Relaxed structures: R-3m TlBiTe2(0001) on R-3c Al2O3(01-12)

4 cells of TlBiTe2(0001) on 3 of Al2O3(01-12), with [11-20] along [2-1-10]; the film is strained by +4.8% and −2.3% in the plane and −1.5% along its normal. The learned potential PET-MAD placed the film on the substrate, for up to three pairs of terminations. DFT then relaxed up to 6 Å on each side of the interface, with the rest of the substrate held and the rest of the film rigid, and the same atoms of each slab alone.

The interface (60 Al, 12 Bi, 90 O, 24 Te and 12 Tl atoms), relaxed in r2SCAN+rVV10:
198
Lattice="4.7491 0 0 0 15.3436 0 0 0 53.76" pbc="T T F"
O 3.141 1.017 6.655
O 3.983 3.575 6.656
O 3.141 6.132 6.655
O 3.983 8.689 6.656
O 3.141 11.246 6.655
O 3.983 13.803 6.656
Al 4.614 0.123 7.063
Al 2.51 2.68 7.063
Al 4.614 5.237 7.063
Al 2.51 7.795 7.063
Al 4.614 10.352 7.063
Al 2.51 12.909 7.063
O 0.93 1.597 7.569
O 1.445 4.154 7.569
O 0.93 6.712 7.569
O 1.445 9.268 7.569
O 0.93 11.826 7.569
O 1.445 14.383 7.569
Al 2.357 0.474 8.344
Al 0.019 3.032 8.345
Al 2.357 5.589 8.344
Al 0.019 8.146 8.345
Al 2.357 10.703 8.344
Al 0.019 13.261 8.345
O 3.11 2.291 8.794
O 4.014 4.849 8.795
O 3.11 7.406 8.794
O 4.014 9.964 8.795
O 3.11 12.521 8.794
O 4.014 15.078 8.795
O 1.638 0.562 10.07
O 0.736 3.118 10.071
O 1.638 5.676 10.07
O 0.736 8.232 10.071
O 1.638 10.791 10.07
O 0.736 13.347 10.071
Al 2.376 2.348 10.456
Al 4.748 4.905 10.457
Al 2.376 7.463 10.456
Al 4.748 10.02 10.457
Al 2.376 12.577 10.456
Al 4.748 15.134 10.457
O 3.829 1.233 11.164
O 3.295 3.791 11.164
O 3.829 6.348 11.164
O 3.295 8.905 11.164
O 3.829 11.462 11.164
O 3.295 14.02 11.164
Al 2.375 0.119 11.872
Al 0 2.676 11.872
Al 2.375 5.233 11.872
Al 0 7.79 11.872
Al 2.375 10.348 11.872
Al 0 12.905 11.872
O 1.647 1.909 12.228
O 0.727 4.466 12.228
O 1.647 7.023 12.228
O 0.727 9.58 12.228
O 1.647 12.138 12.228
O 0.727 14.695 12.228
O 3.102 0.206 13.573
O 4.022 2.763 13.573
O 3.102 5.32 13.573
O 4.022 7.878 13.573
O 3.102 10.435 13.573
O 4.022 12.992 13.573
Al 2.375 1.996 13.928
Al 0 4.553 13.928
Al 2.375 7.11 13.928
Al 0 9.668 13.928
Al 2.375 12.225 13.928
Al 0 14.782 13.928
O 0.92 0.881 14.636
O 1.454 3.438 14.636
O 0.92 5.996 14.636
O 1.454 8.553 14.636
O 0.92 11.11 14.636
O 1.454 13.667 14.636
Al 0 2.323 15.344
Al 2.375 4.881 15.344
Al 0 7.438 15.344
Al 2.375 9.995 15.344
Al 0 12.552 15.344
Al 2.375 15.11 15.344
O 3.102 1.556 15.699
O 4.022 4.114 15.699
O 3.102 6.671 15.699
O 4.022 9.228 15.699
O 3.102 11.785 15.699
O 4.022 14.343 15.699
O 0.727 2.411 17.045
O 1.647 4.968 17.045
O 0.727 7.525 17.045
O 1.647 10.082 17.045
O 0.727 12.64 17.045
O 1.647 15.197 17.045
Al 2.375 1.643 17.4
Al 0 4.201 17.4
Al 2.375 6.758 17.4
Al 0 9.315 17.4
Al 2.375 11.873 17.4
Al 0 14.43 17.4
O 3.829 0.529 18.094
O 3.296 3.084 18.096
O 3.829 5.641 18.096
O 3.295 8.201 18.094
O 3.828 10.756 18.096
O 3.295 13.312 18.096
Al 0 1.969 18.808
Al 2.377 4.524 18.813
Al 0.002 7.082 18.807
Al 2.374 9.641 18.808
Al 4.746 12.196 18.813
Al 2.373 14.753 18.807
O 1.641 1.2 19.196
O 0.734 3.757 19.193
O 1.644 6.313 19.196
O 0.733 8.872 19.196
O 1.64 11.429 19.193
O 0.73 13.985 19.195
O 4.021 2.032 20.481
O 3.106 4.57 20.487
O 4.013 7.143 20.468
O 3.103 9.704 20.481
O 4.018 12.242 20.488
O 3.111 14.814 20.467
Al 2.365 1.289 20.915
Al 0.02 3.842 20.913
Al 2.364 6.388 20.921
Al 0.01 8.961 20.916
Al 2.355 11.513 20.913
Al 0.011 14.06 20.921
O 0.929 0.16 21.685
O 1.448 2.721 21.673
O 0.925 5.29 21.666
O 1.446 7.832 21.684
O 0.927 10.393 21.674
O 1.45 12.962 21.666
Al 4.63 1.622 22.213
Al 4.623 6.771 22.203
Al 2.493 9.294 22.213
Al 2.5 14.443 22.203
Al 2.5 4.198 22.252
Al 4.624 11.87 22.252
O 3.137 0.76 22.6
O 4.006 3.305 22.638
O 3.154 5.87 22.605
O 3.987 8.431 22.6
O 3.119 10.977 22.638
O 3.969 13.542 22.605
Tl 0.957 4.113 24.684
Tl 1.425 11.788 24.683
Te 1.138 1.416 26.267
Te 1.245 9.089 26.265
Te 3.598 5.418 26.405
Te 3.534 13.09 26.406
Bi 3.556 2.671 27.946
Bi 3.578 10.343 27.945
Bi 1.06 6.523 28.253
Bi 1.322 14.194 28.254
Te 1.15 3.884 29.803
Te 1.232 11.555 29.803
Te 3.555 0.144 29.883
Te 3.578 7.816 29.882
Tl 1.192 1.263 31.976
Tl 3.566 5.099 31.976
Tl 1.192 8.935 31.976
Tl 3.566 12.771 31.976
Te 3.565 2.574 34.079
Te 1.19 6.41 34.079
Te 3.565 10.246 34.079
Te 1.19 14.082 34.079
Bi 1.189 3.819 35.821
Bi 3.564 7.655 35.821
Bi 1.189 11.491 35.821
Bi 3.564 15.327 35.821
Te 1.191 1.229 37.56
Te 3.566 5.065 37.56
Te 1.191 8.901 37.56
Te 3.566 12.737 37.56
Tl 3.566 2.542 39.664
Tl 1.192 6.378 39.664
Tl 3.566 10.213 39.664
Tl 1.192 14.049 39.664
Te 3.565 0.017 41.766
Te 1.19 3.853 41.766
Te 3.565 7.689 41.766
Te 1.19 11.525 41.766
Bi 1.187 1.253 43.428
Bi 1.187 8.925 43.428
Bi 3.566 5.095 43.614
Bi 3.566 12.767 43.614
Te 3.566 2.414 45.265
Te 1.191 6.287 45.288
Te 3.566 10.086 45.265
Te 1.191 13.959 45.288
Tl 1.191 3.669 47.114
Tl 1.191 11.341 47.114

The strained slab of R-3m TlBiTe2(0001) alone (12 Bi, 24 Te and 12 Tl atoms), relaxed in r2SCAN+rVV10:
48
Lattice="4.7491 0 0 0 15.3436 0 0 0 35.84" pbc="T T F"
Tl 1.193 4.095 6.657
Tl 1.192 11.767 6.656
Te 1.191 1.455 8.45
Te 1.193 9.127 8.45
Te 3.568 5.369 8.475
Te 3.567 13.04 8.474
Bi 3.566 2.694 10.102
Bi 3.567 10.366 10.101
Bi 1.19 6.529 10.332
Bi 1.192 14.2 10.332
Te 1.192 3.901 11.941
Te 1.193 11.573 11.941
Te 3.567 0.106 11.968
Te 3.567 7.778 11.968
Tl 1.195 1.233 14.083
Tl 3.57 5.069 14.083
Tl 1.195 8.905 14.083
Tl 3.57 12.741 14.083
Te 3.569 2.545 16.185
Te 1.194 6.381 16.185
Te 3.569 10.217 16.185
Te 1.194 14.053 16.185
Bi 1.193 3.79 17.927
Bi 3.567 7.626 17.927
Bi 1.193 11.462 17.927
Bi 3.567 15.297 17.927
Te 1.195 1.2 19.667
Te 3.57 5.036 19.667
Te 1.195 8.872 19.667
Te 3.57 12.707 19.667
Tl 3.57 2.512 21.77
Tl 1.195 6.348 21.77
Tl 3.57 10.184 21.77
Tl 1.195 14.02 21.77
Te 1.194 3.823 23.873
Te 3.569 7.659 23.873
Te 1.194 11.495 23.873
Te 3.569 15.331 23.873
Bi 1.19 1.224 25.535
Bi 1.19 8.896 25.535
Bi 3.569 5.066 25.721
Bi 3.569 12.737 25.721
Te 3.57 2.384 27.371
Te 1.195 6.258 27.394
Te 3.57 10.056 27.371
Te 1.195 13.93 27.394
Tl 1.195 3.639 29.221
Tl 1.195 11.311 29.221
